Relaxed surfaces of LiCdBi (F-43m)

Miller indices refer to the conventional cell with roughly a = 6.8 Å. A slab's termination, or an adsorbate's site, needn't be the most stable one. Unless it was free, the lattice is the bulk crystal's, which may come from another functional.

A (110) slab (6 Bi, 6 Cd and 6 Li atoms), relaxed in r2SCAN+D4:
18
Lattice="4.8281 0 0 0 6.828 0 0 0 26.5303" pbc="T T F"
Bi 2.414 1.692 6.927
Li 0 0.06 7.389
Cd 0 3.024 7.84
Cd 2.414 0.13 9.442
Li 2.414 3.473 9.556
Bi 0 5.212 9.732
Bi 2.414 1.725 11.979
Cd 0 3.432 12.137
Li 0 0.034 12.173
Cd 2.414 0.018 14.393
Li 2.414 3.448 14.357
Bi 0 5.139 14.551
Bi 2.414 1.798 16.799
Li 0 0.059 16.975
Cd 0 3.544 17.088
Cd 2.414 6.438 18.69
Li 2.414 3.474 19.141
Bi 0 5.106 19.603

A (110) slab (12 Bi, 12 Cd and 12 Li atoms), relaxed in r2SCAN+D4:
36
Lattice="4.8281 0 0 0 13.656 0 0 0 28.9444" pbc="T T F"
Bi 2.414 1.6 6.991
Li 0 0.015 7.443
Cd 0 2.959 7.761
Bi 0 5.28 9.468
Bi 0 11.813 9.481
Cd 2.414 13.654 9.55
Li 2.414 3.302 9.562
Li 2.414 10.442 9.871
Cd 2.414 6.564 10.239
Li 0 13.651 11.797
Cd 0 3.491 11.895
Bi 2.414 1.755 12.004
Cd 0 10.428 12.052
Li 0 6.933 12.239
Bi 2.414 8.657 12.169
Cd 2.414 0.163 14.472
Li 2.414 3.346 14.472
Bi 0 5.053 14.472
Cd 2.414 6.756 14.472
Li 2.414 10.476 14.472
Bi 0 12.113 14.472
Li 0 6.933 16.705
Bi 2.414 8.657 16.775
Bi 2.414 1.755 16.94
Cd 0 10.428 16.893
Cd 0 3.491 17.049
Li 0 13.651 17.147
Cd 2.414 6.564 18.705
Li 2.414 10.442 19.073
Li 2.414 3.302 19.382
Cd 2.414 13.654 19.395
Bi 0 5.28 19.477
Bi 0 11.813 19.463
Cd 0 2.959 21.183
Li 0 0.015 21.501
Bi 2.414 1.6 21.953

A (100) slab (10 Bi, 10 Cd and 10 Li atoms), relaxed in r2SCAN+D4:
30
Lattice="6.828 0 0 0 6.828 0 0 0 31.53" pbc="T T F"
Bi 5.325 4.725 8.583
Li 5.253 1.628 8.77
Bi 1.523 1.703 8.88
Cd 3.046 6.211 9.343
Cd 3.442 3.371 10.478
Cd 6.767 6.451 10.464
Li 6.775 3.386 10.754
Li 2 1.216 11.895
Bi 5.055 1.444 12.245
Bi 1.775 4.98 12.405
Cd 6.736 3.222 13.937
Li 6.711 6.572 14.015
Li 3.506 3.241 14.085
Cd 3.522 6.618 14.175
Bi 1.626 1.487 15.674
Bi 5.193 4.901 15.856
Cd 3.297 3.204 17.355
Li 3.313 6.655 17.445
Li 0.108 3.158 17.515
Cd 0.083 6.636 17.593
Bi 5.044 1.566 19.125
Bi 1.764 4.858 19.285
Li 4.819 4.63 19.635
Li 0.044 6.8 20.776
Cd 0.052 3.037 21.066
Cd 3.377 6.785 21.052
Cd 3.773 2.797 22.187
Bi 5.296 5.117 22.65
Li 1.566 5.042 22.76
Bi 1.494 1.311 22.947

A (111) slab (4 Bi, 4 Cd and 4 Li atoms), relaxed in r2SCAN+D4 with the first 6 atoms held:
12
Lattice="4.8281 0 0 -2.4141 4.1813 0 0 0 28.2575" pbc="T T F"
Cd 2.414 1.394 11.172
Bi 0 0 12.158
Li 0 2.788 13.143
Cd 0 0 15.114
Bi 0 2.788 16.1
Li 2.414 1.394 17.085
Cd 0 2.788 7.595
Bi 2.414 1.394 8.085
Li 0 0 9.338
Cd 0 2.788 19.08
Bi 2.414 1.394 20.119
Li 0 0 20.609

A (331) slab (10 Bi, 10 Cd and 10 Li atoms), relaxed in r2SCAN+D4 with the first 12 atoms held:
30
Lattice="4.8281 0 0 2.4141 10.5226 0 0 0 29.3413" pbc="T T F"
Cd 4.828 4.431 11.929
Bi 2.414 2.769 12.321
Li 4.828 1.108 12.713
Cd 2.414 8.307 13.496
Bi 4.828 6.646 13.887
Li 2.414 4.984 14.279
Cd 2.414 1.661 15.062
Bi 0 0 15.454
Li 4.828 8.861 15.845
Cd 4.828 5.538 16.629
Bi 2.414 3.877 17.02
Li 4.828 2.215 17.412
Bi 2.414 1.488 7.322
Cd 4.828 3.002 7.782
Li 4.828 0.022 8.104
Bi 4.828 5.545 9.107
Cd 2.414 7.02 9.356
Li 2.414 3.716 9.548
Cd 2.414 0.68 10.182
Bi 2.414 9.501 10.749
Li 4.828 7.854 11.261
Cd 2.414 9.497 18.242
Bi 4.828 7.797 18.541
Li 2.414 6.067 19.06
Cd 2.414 2.83 19.833
Bi 4.828 1.08 20.242
Li 4.828 10.157 20.272
Cd 4.828 6.086 20.866
Li 4.828 3.29 21.917
Bi 2.414 4.948 21.96
